Relaxed structures from a DFT study of an O vacancy near the interface of monoclinic HfO2(001) on amorphous SiO2

They can include metastable forms and reference structures, such as a clean host or a free molecule. Learned potentials proposed many of the starting structures, and made any amorphous part.

A reaction's end (HHf50O177Si39, charge +1), relaxed in r2SCAN:
267
Lattice="11.4649 0 0 0.1224 11.5557 0 0 0 26.6217" pbc="T T T"
O 0.531 4.085 0.039
O 10.481 1.843 0.091
O 2.875 8.647 0.08
O 7.932 8.85 0.109
O 3.439 11.323 0.087
O 1.167 6.738 0.2
O 6.127 4.166 0.297
O 2.77 2.297 0.506
O 9.646 5.296 0.537
O 0.582 9.314 0.5
O 7.442 0.263 0.609
O 5.455 7.017 0.739
Hf 5.671 11.408 0.665
Hf 3.544 6.784 0.929
Hf 9.989 9.023 0.961
Hf 0.769 2.24 1.206
Hf 7.742 4.5 1.223
Hf 9.114 0.795 1.383
Hf 4.706 3.194 1.374
Hf 2.396 10.101 1.537
Hf 0.126 5.588 1.57
Hf 6.813 7.998 1.664
O 1.178 0.317 1.769
O 8.293 2.697 1.801
O 3.597 4.907 1.75
O 5.841 9.737 1.886
O 10.624 7.362 2
O 5.46 1.454 2.364
O 10.117 10.698 2.388
O 0.901 3.779 2.534
O 7.738 6.172 2.454
O 3.276 8.357 2.559
O 10.802 1.755 2.73
O 8.603 8.675 2.717
O 6.285 4.031 2.819
O 1.659 6.279 2.825
O 3.839 10.968 2.785
O 3.527 2.856 3.227
O 10.317 5.121 3.231
O 8.125 0.561 3.273
O 1.233 9.738 3.268
O 5.872 7.581 3.486
Hf 0.201 0.006 3.636
Hf 7.129 2.298 3.672
Hf 2.608 4.624 3.685
Hf 9.48 6.971 3.693
Hf 4.821 9.351 3.738
Hf 3.966 1.06 4.019
Hf 10.846 3.36 4.139
Hf 1.762 7.937 4.116
Hf 8.653 10.306 4.073
Hf 6.304 5.694 4.16
O 1.927 0.788 4.407
O 8.842 3.037 4.505
O 4.308 5.394 4.478
O 6.64 10.025 4.461
O 11.214 7.559 4.562
O 5.856 1.315 5.039
O 10.525 10.553 5.03
O 1.296 3.637 5.094
O 8.205 5.926 5.112
O 3.63 8.251 5.153
O 11.136 1.469 5.328
O 6.584 3.781 5.387
O 2.049 6.079 5.418
O 8.931 8.384 5.371
O 4.361 10.724 5.36
O 3.588 2.049 5.906
O 1.347 8.98 5.929
O 8.259 11.31 5.914
O 10.489 4.383 5.962
O 5.941 6.598 6.053
Hf 1.584 1.746 6.265
Hf 8.469 4.064 6.334
Hf 10.832 8.604 6.32
Hf 6.27 10.951 6.29
Hf 3.913 6.354 6.37
Hf 9.873 0.43 6.669
Hf 5.315 2.747 6.708
Hf 3.09 9.664 6.729
Hf 0.765 5.06 6.778
Hf 7.684 7.345 6.781
O 8.97 2.243 7.135
O 4.358 4.521 7.139
O 6.704 9.125 7.12
O 2.119 11.465 7.061
O 11.3 6.851 7.232
O 10.864 10.286 7.61
O 6.231 1.048 7.669
O 1.651 3.35 7.708
O 8.571 5.657 7.768
O 3.978 7.978 7.753
O 0.064 1.305 7.944
O 7.018 3.622 7.998
O 2.446 5.927 8.041
O 9.337 8.196 8.037
O 4.776 10.533 7.963
O 8.815 0.067 8.516
O 2.013 9.337 8.533
O 4.263 2.391 8.561
O 11.163 4.703 8.637
O 6.661 7.029 8.684
Hf 0.932 11.096 8.8
Hf 7.946 1.882 8.907
Hf 3.318 4.206 8.973
Hf 5.632 8.775 8.955
Hf 10.226 6.509 9.066
Hf 4.818 0.61 9.277
Hf 0.19 2.894 9.382
Hf 7.104 5.198 9.432
Hf 9.308 9.813 9.36
Hf 2.497 7.553 9.453
O 2.743 0.042 9.697
O 7.334 9.533 9.771
H 3.035 10.643 9.772
O 9.669 2.382 9.906
O 5.1 4.871 9.857
O 0.524 7.133 9.911
O 11.194 10.106 10.167
O 6.622 0.829 10.264
O 2.056 3.131 10.291
O 4.419 7.651 10.336
O 8.979 5.342 10.386
O 0.548 0.919 10.531
O 7.343 3.28 10.537
O 2.809 5.577 10.616
O 5.052 10.203 10.562
O 9.667 7.896 10.744
O 4.318 1.507 11.109
O 2.122 8.928 11.111
O 8.953 10.924 11.163
O 11.276 3.839 11.263
O 6.728 6.125 11.516
Hf 9.229 3.627 11.589
Hf 4.713 5.955 11.59
Hf 7.034 10.437 11.647
Hf 2.328 1.106 11.655
Hf 0.113 8.232 11.704
Hf 6.14 2.192 11.814
Hf 10.75 11.516 11.802
Hf 1.582 4.547 12.024
Hf 3.768 9.639 12.026
Hf 8.41 7.026 12.412
O 7.528 8.77 12.442
O 5.028 3.851 12.459
O 1.476 6.877 12.524
O 11.053 9.846 12.693
O 9.691 1.588 12.834
O 7.215 0.645 12.902
O 2.571 2.857 12.875
O 7.663 3.035 13.038
O 3.96 7.787 13.011
O 0.857 0.571 13.111
O 9.384 4.938 13.087
O 5.378 10.585 13.098
O 3.316 5.404 13.232
O 10.5 7.081 13.187
O 4.814 1.646 13.64
Si 4.024 3.154 13.556
O 0.509 4.789 13.646
Si 2.715 6.888 13.566
Si 8.286 1.664 13.659
Si 10.617 5.586 13.946
O 1.685 9.775 14.223
Si 5.035 0.112 14.288
O 8.084 6.905 14.38
Si 0.869 11.222 14.453
O 10.801 11.006 14.976
O 3.933 3.596 15.059
O 2.275 7.34 15.063
O 3.888 11.123 15.075
O 8.227 1.65 15.28
O 6.146 0.241 15.428
O 10.437 5.391 15.544
Si 1.642 8.757 15.527
O 8.972 9.115 15.519
O 1.477 0.34 15.75
Si 8.243 7.667 15.779
O 11.55 8.669 15.92
Si 10.357 9.786 15.972
Si 6.919 1.389 16.258
Si 2.896 11.108 16.343
O 6.033 2.748 16.417
O 6.787 7.862 16.425
Si 4.645 3.601 16.5
O 2.497 9.555 16.662
O 4.838 5.165 16.823
O 9.071 6.923 16.985
Si 10.289 5.869 17.085
O 3.562 2.947 17.49
O 10.243 10.369 17.456
O 3.406 0.299 17.605
O 0.193 6.587 17.567
O 7.228 0.797 17.724
O 4.593 7.722 17.669
Si 6.104 8.33 17.798
O 6.338 9.919 17.864
Si 4.232 6.16 17.956
O 2.651 5.98 18.112
O 10.039 4.71 18.231
Si 3.1 1.698 18.388
O 1.526 1.742 18.706
Si 7.056 11.086 18.729
Si 1.241 6.375 18.775
Si 10.095 10.597 19.04
O 6.679 7.717 19.199
O 4.987 5.694 19.303
O 10.772 0.383 19.427
O 8.5 10.683 19.362
O 1.398 7.729 19.624
O 4.016 1.744 19.698
Si 10.733 4.401 19.701
O 0.681 5.196 19.727
Si 0.402 1.487 19.852
O 10.795 9.379 19.852
O 5.971 11.381 19.886
O 11.026 2.848 19.993
Si 6.172 6.46 20.083
O 7.413 5.476 20.34
O 1.845 10.151 20.447
Si 0.764 8.932 20.473
Si 4.846 0.793 20.7
O 9.823 4.885 20.953
O 1.198 1.021 21.207
O 5.868 1.718 21.526
O 5.508 6.849 21.52
O 3.695 0.01 21.567
Si 8.352 5.024 21.576
Si 2.212 11.257 21.59
O 5.244 4.205 21.976
O 0.556 8.498 22.026
O 7.772 3.6 22.159
Si 6.268 3.013 22.379
Si 5.046 5.704 22.57
O 8.306 6.184 22.733
O 1.719 10.619 23.023
O 3.545 5.827 23.091
Si 0.748 9.338 23.394
O 6.064 2.495 23.912
O 5.994 5.809 23.881
O 10.774 9.807 23.945
Si 7.381 6.589 24.018
O 10.118 0.698 24.316
O 1.689 4.699 24.34
O 7.101 8.154 24.268
O 11.234 2.982 24.4
Si 3.205 5.177 24.543
O 8.271 10.405 24.488
O 3.528 1.424 24.579
O 1.333 8.401 24.579
O 10.684 5.493 24.753
Si 9.8 10.761 24.788
Si 4.801 2.434 24.894
O 4.113 3.885 24.933
Si 0.32 4.359 25.049
Si 11.082 1.61 25.19
Si 7.264 9.412 25.288
O 8.119 6.016 25.355
O 1.116 1.067 25.664
O 3.44 6.224 25.695
O 5.931 10.197 25.711
Si 9.674 6.208 25.783
Si 2.751 1.091 25.966
O 10.128 7.72 26.002
Si 1.375 8.219 26.177
O 5.205 1.829 26.368
O 9.965 10.769 26.411

A reaction's end (HHf50O177Si39, charge +1), relaxed in r2SCAN:
267
Lattice="11.4649 0 0 0.1224 11.5557 0 0 0 26.6217" pbc="T T T"
O 10.494 1.838 0.109
O 0.536 4.079 0.051
O 2.89 8.637 0.093
O 7.946 8.839 0.114
O 3.451 11.319 0.086
O 1.172 6.733 0.199
O 6.163 4.155 0.301
O 2.788 2.295 0.509
O 9.655 5.302 0.531
O 0.598 9.315 0.509
O 7.458 0.257 0.623
Hf 5.686 11.404 0.679
O 5.466 7.01 0.762
Hf 3.555 6.778 0.957
Hf 10.007 9.018 0.976
Hf 0.788 2.235 1.218
Hf 7.77 4.492 1.239
Hf 9.131 0.786 1.402
Hf 4.734 3.187 1.374
Hf 2.417 10.099 1.544
Hf 0.142 5.584 1.576
Hf 6.836 7.989 1.675
O 1.203 0.317 1.781
O 8.321 2.69 1.818
O 3.625 4.893 1.756
O 5.87 9.731 1.893
O 10.647 7.358 2.009
O 5.486 1.452 2.363
O 10.142 10.693 2.408
O 0.924 3.777 2.541
O 7.762 6.167 2.464
O 3.304 8.362 2.569
O 10.828 1.748 2.747
O 8.627 8.672 2.73
O 6.309 4.025 2.826
O 1.696 6.278 2.811
O 3.87 10.971 2.776
O 3.549 2.848 3.23
O 10.336 5.114 3.233
O 8.149 0.557 3.288
O 1.252 9.734 3.265
O 5.903 7.583 3.5
Hf 0.226 0.001 3.653
Hf 7.155 2.296 3.683
Hf 2.635 4.618 3.687
Hf 9.511 6.971 3.708
Hf 4.854 9.354 3.741
Hf 3.988 1.055 4.025
Hf 10.873 3.355 4.149
Hf 1.788 7.936 4.117
Hf 8.685 10.306 4.098
Hf 6.333 5.691 4.166
O 1.953 0.774 4.424
O 8.869 3.028 4.521
O 4.336 5.394 4.474
O 6.674 10.03 4.466
O 11.245 7.551 4.575
O 5.879 1.313 5.041
O 1.321 3.633 5.096
O 8.235 5.927 5.119
O 10.565 10.549 5.06
O 3.66 8.246 5.154
O 11.164 1.467 5.35
O 4.39 10.724 5.349
O 6.613 3.778 5.394
O 2.074 6.078 5.41
O 8.969 8.387 5.384
O 3.612 2.048 5.911
O 1.378 8.997 5.905
O 8.3 11.314 5.938
O 10.511 4.394 5.96
O 5.973 6.597 6.056
Hf 1.609 1.739 6.282
Hf 8.497 4.054 6.344
Hf 10.874 8.625 6.339
Hf 6.3 10.968 6.293
Hf 3.943 6.358 6.364
Hf 9.927 0.416 6.719
Hf 5.334 2.747 6.717
Hf 3.127 9.652 6.729
Hf 0.787 5.067 6.771
Hf 7.719 7.345 6.778
O 4.378 4.53 7.134
O 6.745 9.131 7.112
O 2.186 11.462 7.083
O 9.018 2.249 7.171
O 11.342 6.865 7.252
O 6.237 1.053 7.669
O 1.664 3.362 7.698
O 10.903 10.276 7.667
O 8.595 5.658 7.771
O 4.021 7.969 7.756
O 4.803 10.525 7.934
O 0.128 1.281 7.964
O 7.038 3.627 8.001
O 2.456 5.934 8.03
O 9.368 8.192 8.05
O 8.84 0.073 8.545
O 1.996 9.28 8.479
O 4.29 2.423 8.569
O 11.164 4.709 8.629
O 6.682 7.035 8.681
Hf 7.938 1.873 8.913
Hf 5.687 8.804 8.927
Hf 1.117 11.096 8.874
Hf 3.328 4.216 8.96
Hf 10.255 6.516 9.067
Hf 4.731 0.589 9.287
Hf 0.195 2.896 9.369
Hf 7.125 5.209 9.417
Hf 2.508 7.556 9.434
Hf 9.385 9.817 9.364
O 2.753 0.143 9.758
O 7.412 9.522 9.762
O 5.113 4.893 9.856
O 9.669 2.351 9.963
O 0.531 7.137 9.96
O 6.613 0.845 10.261
O 2.036 3.21 10.269
O 11.254 10.135 10.251
O 8.988 5.377 10.39
O 4.425 7.717 10.356
O 0.537 0.998 10.528
O 7.355 3.305 10.538
O 5.172 10.23 10.5
O 2.828 5.62 10.608
O 9.702 7.956 10.766
O 4.34 1.535 11.131
O 2.101 8.932 11.066
O 9.001 10.923 11.196
O 11.267 3.861 11.26
O 6.739 6.151 11.511
Hf 2.383 1.063 11.604
Hf 9.232 3.664 11.594
Hf 4.729 5.963 11.569
Hf 7.066 10.46 11.619
Hf 10.634 0.122 11.741
Hf 0.137 8.32 11.69
Hf 6.153 2.215 11.795
Hf 3.815 9.607 11.842
Hf 1.584 4.573 11.985
Hf 8.413 7.056 12.404
O 5.024 3.85 12.472
O 1.464 6.973 12.545
O 7.541 8.798 12.452
O 2.549 2.895 12.819
O 11.297 10.06 12.838
O 7.192 0.671 12.893
O 9.671 1.624 12.871
O 7.656 3.07 13.049
O 3.941 7.896 13.029
O 0.823 0.642 13.078
O 9.403 5 13.076
O 5.359 10.562 13.052
O 3.335 5.473 13.187
O 10.498 7.171 13.197
Si 3.99 3.136 13.53
Si 2.726 6.937 13.545
O 4.719 1.612 13.648
O 0.525 4.862 13.617
Si 8.248 1.687 13.67
Si 10.638 5.657 13.925
Si 4.938 0.065 14.237
O 1.792 9.641 14.173
H 2.689 10.116 14.22
Si 0.602 11.057 14.201
O 8.049 6.9 14.37
O 3.871 3.614 15.024
O 3.767 10.982 14.992
O 10.604 10.982 14.969
O 2.289 7.265 15.096
O 8.119 1.629 15.284
O 5.991 0.222 15.433
O 10.471 5.458 15.526
O 1.289 0.119 15.563
Si 1.614 8.633 15.593
O 8.882 9.075 15.617
Si 8.161 7.613 15.794
O 11.498 8.662 15.766
Si 10.277 9.761 15.983
Si 6.802 1.364 16.243
Si 2.728 11.085 16.267
O 5.927 2.729 16.421
O 6.695 7.8 16.417
Si 4.558 3.612 16.476
O 2.424 9.516 16.673
O 4.77 5.17 16.815
O 8.972 6.843 16.993
Si 10.252 5.868 17.074
O 3.265 0.355 17.448
O 3.45 2.988 17.465
O 10.321 10.274 17.491
O 0.107 6.662 17.601
O 7.143 0.771 17.702
O 4.508 7.725 17.664
Si 6.027 8.31 17.783
O 6.276 9.897 17.831
Si 4.156 6.16 17.947
O 2.57 5.992 18.078
O 10.042 4.673 18.185
Si 3.011 1.708 18.327
O 1.451 1.727 18.693
Si 7.005 11.053 18.702
Si 1.181 6.39 18.783
Si 10.069 10.559 19.056
O 6.604 7.711 19.187
O 4.9 5.7 19.302
O 8.462 10.642 19.3
O 10.712 0.368 19.439
O 3.98 1.67 19.594
O 1.367 7.73 19.645
Si 10.695 4.386 19.677
O 0.639 5.188 19.714
Si 0.343 1.473 19.857
O 10.75 9.367 19.919
O 5.945 11.339 19.885
O 10.977 2.838 19.998
Si 6.101 6.454 20.074
O 7.345 5.468 20.311
O 1.807 10.154 20.449
Si 0.736 8.926 20.505
Si 4.81 0.78 20.653
O 9.767 4.895 20.899
O 1.156 1.02 21.204
O 5.814 1.75 21.445
O 3.66 0.028 21.546
Si 8.302 5.026 21.539
O 5.464 6.853 21.518
Si 2.181 11.263 21.589
O 5.208 4.216 21.981
O 7.735 3.598 22.121
O 0.562 8.486 22.055
Si 6.23 3.011 22.344
Si 5.027 5.714 22.585
O 8.279 6.189 22.69
O 1.709 10.627 23.025
O 3.534 5.841 23.122
Si 0.753 9.339 23.417
O 6.045 2.454 23.864
O 5.996 5.819 23.877
Si 7.388 6.596 24.001
O 10.779 9.803 23.964
O 10.126 0.694 24.332
O 7.111 8.16 24.263
O 11.225 2.981 24.415
O 1.711 4.657 24.36
O 8.28 10.406 24.503
O 3.526 1.422 24.579
Si 3.217 5.164 24.568
O 1.353 8.408 24.593
O 10.716 5.503 24.755
Si 9.807 10.76 24.808
Si 4.809 2.418 24.884
O 4.149 3.881 24.931
Si 0.331 4.352 25.062
Si 11.088 1.608 25.207
O 8.149 6.019 25.318
Si 7.274 9.407 25.298
O 1.125 1.068 25.674
O 3.448 6.203 25.726
O 5.942 10.192 25.723
Si 9.693 6.215 25.777
Si 2.761 1.089 25.972
O 10.145 7.726 26.007
Si 1.389 8.216 26.191
O 5.225 1.821 26.357
O 9.976 10.766 26.429

A reaction's end (HHf50O177Si39, charge +1), relaxed in r2SCAN:
267
Lattice="11.4649 0 0 0.1224 11.5557 0 0 0 26.6217" pbc="T T T"
O 0.53 4.083 0.045
O 10.482 1.841 0.098
O 2.876 8.644 0.083
O 7.932 8.847 0.114
O 3.438 11.321 0.088
O 1.169 6.735 0.2
O 6.129 4.162 0.3
O 2.771 2.295 0.51
O 9.643 5.295 0.539
O 0.583 9.312 0.501
O 7.442 0.257 0.62
O 5.458 7.011 0.749
Hf 5.669 11.405 0.672
Hf 3.546 6.781 0.932
Hf 9.991 9.02 0.966
Hf 0.771 2.237 1.212
Hf 7.743 4.497 1.228
Hf 9.115 0.792 1.391
Hf 4.707 3.192 1.377
Hf 2.396 10.098 1.539
Hf 0.127 5.586 1.574
Hf 6.818 7.994 1.671
O 1.181 0.316 1.776
O 8.293 2.693 1.805
O 3.597 4.904 1.753
O 5.841 9.73 1.887
O 10.627 7.359 2.004
O 5.462 1.453 2.366
O 10.121 10.695 2.397
O 0.904 3.775 2.541
O 7.742 6.168 2.461
O 3.28 8.356 2.564
O 10.805 1.752 2.738
O 8.607 8.673 2.723
O 6.285 4.029 2.821
O 1.661 6.275 2.829
O 3.843 10.969 2.78
O 3.527 2.852 3.232
O 10.323 5.12 3.237
O 8.132 0.562 3.283
O 1.234 9.735 3.268
O 5.879 7.58 3.496
Hf 0.202 0.002 3.644
Hf 7.13 2.296 3.675
Hf 2.609 4.62 3.691
Hf 9.487 6.971 3.701
Hf 4.825 9.35 3.739
Hf 3.964 1.054 4.022
Hf 10.849 3.356 4.146
Hf 1.763 7.936 4.12
Hf 8.659 10.306 4.085
Hf 6.309 5.69 4.164
O 1.927 0.781 4.419
O 8.843 3.042 4.505
O 4.311 5.39 4.482
O 6.645 10.033 4.455
O 11.219 7.558 4.569
O 5.854 1.311 5.039
O 10.536 10.549 5.045
O 1.299 3.633 5.105
O 8.21 5.925 5.118
O 3.638 8.243 5.162
O 11.138 1.467 5.339
O 6.584 3.776 5.389
O 2.052 6.077 5.424
O 8.938 8.384 5.376
O 4.36 10.719 5.351
O 3.586 2.046 5.913
O 1.354 8.983 5.922
O 8.269 11.301 5.928
O 10.488 4.381 5.969
O 5.948 6.587 6.06
Hf 1.582 1.737 6.278
Hf 8.468 4.055 6.337
Hf 10.842 8.62 6.332
Hf 6.271 10.962 6.284
Hf 3.92 6.353 6.371
Hf 9.893 0.417 6.698
Hf 5.309 2.742 6.713
Hf 3.099 9.649 6.737
Hf 0.761 5.065 6.779
Hf 7.694 7.341 6.779
O 8.96 2.236 7.135
O 6.703 9.12 7.1
O 2.146 11.451 7.068
O 4.348 4.523 7.15
O 11.307 6.858 7.242
O 10.873 10.279 7.644
O 6.201 1.046 7.664
O 1.644 3.358 7.724
O 8.569 5.653 7.777
O 3.995 7.954 7.775
O 0.092 1.29 7.949
O 4.771 10.519 7.936
O 7.005 3.626 7.996
O 9.34 8.192 8.037
O 2.437 5.928 8.052
O 8.816 0.081 8.523
O 1.991 9.286 8.516
O 4.264 2.413 8.57
O 11.151 4.713 8.639
O 6.652 7.03 8.694
Hf 7.899 1.871 8.896
Hf 5.662 8.802 8.925
Hf 1.068 11.1 8.867
Hf 3.308 4.199 8.966
Hf 10.222 6.517 9.068
Hf 4.698 0.576 9.286
Hf 9.368 9.831 9.342
Hf 0.139 2.889 9.362
Hf 7.098 5.199 9.426
Hf 2.477 7.547 9.441
O 2.697 0.182 9.738
O 7.381 9.538 9.724
O 9.624 2.437 9.874
O 5.086 4.893 9.855
O 0.525 7.123 9.928
O 11.242 10.118 10.201
O 6.574 0.827 10.257
O 2.027 3.101 10.32
O 8.958 5.368 10.405
O 4.39 7.752 10.423
O 0.442 0.988 10.532
O 7.314 3.286 10.538
O 5.12 10.207 10.51
O 2.812 5.565 10.632
O 9.673 7.91 10.744
O 4.299 1.535 11.122
O 8.96 10.942 11.14
O 2.098 8.922 11.15
O 11.256 3.851 11.267
Hf 2.287 1.237 11.485
O 6.707 6.108 11.536
Hf 9.207 3.635 11.587
Hf 4.711 5.884 11.626
Hf 7.046 10.449 11.593
Hf 0.097 8.241 11.722
Hf 6.134 2.174 11.803
Hf 10.739 11.512 11.821
Hf 3.86 9.404 11.88
Hf 1.545 4.58 12.043
H 3.071 11.131 12.258
Hf 8.402 7.032 12.391
O 7.475 8.753 12.383
O 5.006 3.834 12.477
O 1.482 6.877 12.549
O 11.006 9.831 12.719
O 9.678 1.598 12.832
O 2.538 2.874 12.848
O 7.206 0.636 12.891
O 0.879 0.556 13.049
O 7.64 3.03 13.034
O 4.016 7.706 13.007
O 5.356 10.547 13.035
O 9.354 4.935 13.099
O 10.493 7.069 13.174
O 3.294 5.378 13.269
O 4.785 1.602 13.626
Si 3.993 3.102 13.552
Si 2.72 6.868 13.589
Si 8.271 1.663 13.655
O 0.481 4.793 13.667
Si 10.584 5.587 13.956
Si 5.044 0.057 14.248
O 1.68 9.796 14.211
O 8.107 6.952 14.368
Si 0.896 11.257 14.424
O 3.91 11.056 15.049
O 10.835 11.052 14.978
O 3.867 3.522 15.06
O 2.306 7.378 15.068
O 8.209 1.647 15.274
O 6.156 0.203 15.389
Si 1.636 8.787 15.516
O 8.972 9.172 15.517
O 10.409 5.4 15.554
O 1.533 0.399 15.69
Si 8.258 7.713 15.77
O 11.54 8.678 15.892
Si 10.373 9.823 15.96
Si 6.893 1.364 16.237
Si 2.915 11.126 16.31
O 5.991 2.715 16.39
O 6.795 7.88 16.408
Si 4.61 3.579 16.485
O 2.462 9.594 16.664
O 4.807 5.153 16.765
O 9.09 6.98 16.98
Si 10.287 5.9 17.09
O 10.282 10.4 17.449
O 3.545 2.971 17.523
O 3.442 0.325 17.56
O 0.206 6.599 17.556
O 4.594 7.705 17.64
O 7.2 0.783 17.708
Si 6.099 8.323 17.782
Si 4.235 6.142 17.924
O 6.31 9.914 17.863
O 2.656 5.976 18.116
O 10.028 4.748 18.24
Si 3.101 1.69 18.385
O 1.525 1.691 18.697
Si 7.043 11.076 18.72
Si 1.248 6.387 18.772
Si 10.096 10.6 19.035
O 5.019 5.659 19.249
O 6.676 7.706 19.18
O 8.495 10.668 19.331
O 10.751 0.389 19.459
O 1.408 7.742 19.618
O 4.012 1.723 19.697
Si 10.735 4.415 19.7
O 0.679 5.216 19.729
O 10.795 9.377 19.842
Si 0.401 1.484 19.854
O 5.976 11.371 19.893
O 11.045 2.861 19.965
Si 6.174 6.441 20.058
O 7.421 5.473 20.336
O 1.838 10.164 20.447
Si 0.765 8.939 20.469
Si 4.848 0.783 20.704
O 9.828 4.875 20.961
O 1.199 1.033 21.214
O 5.87 1.713 21.523
O 5.484 6.829 21.484
O 3.695 0.007 21.576
Si 8.354 5.022 21.578
Si 2.209 11.264 21.596
O 5.237 4.195 21.971
O 0.555 8.505 22.022
O 7.768 3.602 22.162
Si 6.266 3.009 22.378
Si 5.039 5.698 22.556
O 8.309 6.189 22.728
O 1.715 10.623 23.026
O 3.543 5.823 23.089
Si 0.747 9.339 23.395
O 6.062 2.49 23.911
O 5.994 5.816 23.859
O 10.773 9.806 23.949
Si 7.383 6.592 24.013
O 10.118 0.697 24.323
O 1.692 4.698 24.349
O 7.101 8.155 24.269
O 11.236 2.98 24.406
Si 3.209 5.176 24.545
O 8.271 10.405 24.494
O 3.526 1.426 24.582
O 1.333 8.4 24.579
O 10.685 5.491 24.757
Si 9.801 10.76 24.795
Si 4.801 2.432 24.896
O 4.119 3.885 24.934
Si 0.322 4.358 25.055
Si 11.082 1.608 25.197
O 8.119 6.014 25.348
Si 7.265 9.41 25.294
O 1.116 1.065 25.67
O 3.447 6.225 25.696
O 5.931 10.197 25.715
Si 9.672 6.206 25.785
Si 2.752 1.09 25.969
O 10.127 7.718 26.006
Si 1.377 8.216 26.178
O 5.205 1.827 26.37
O 9.966 10.766 26.417
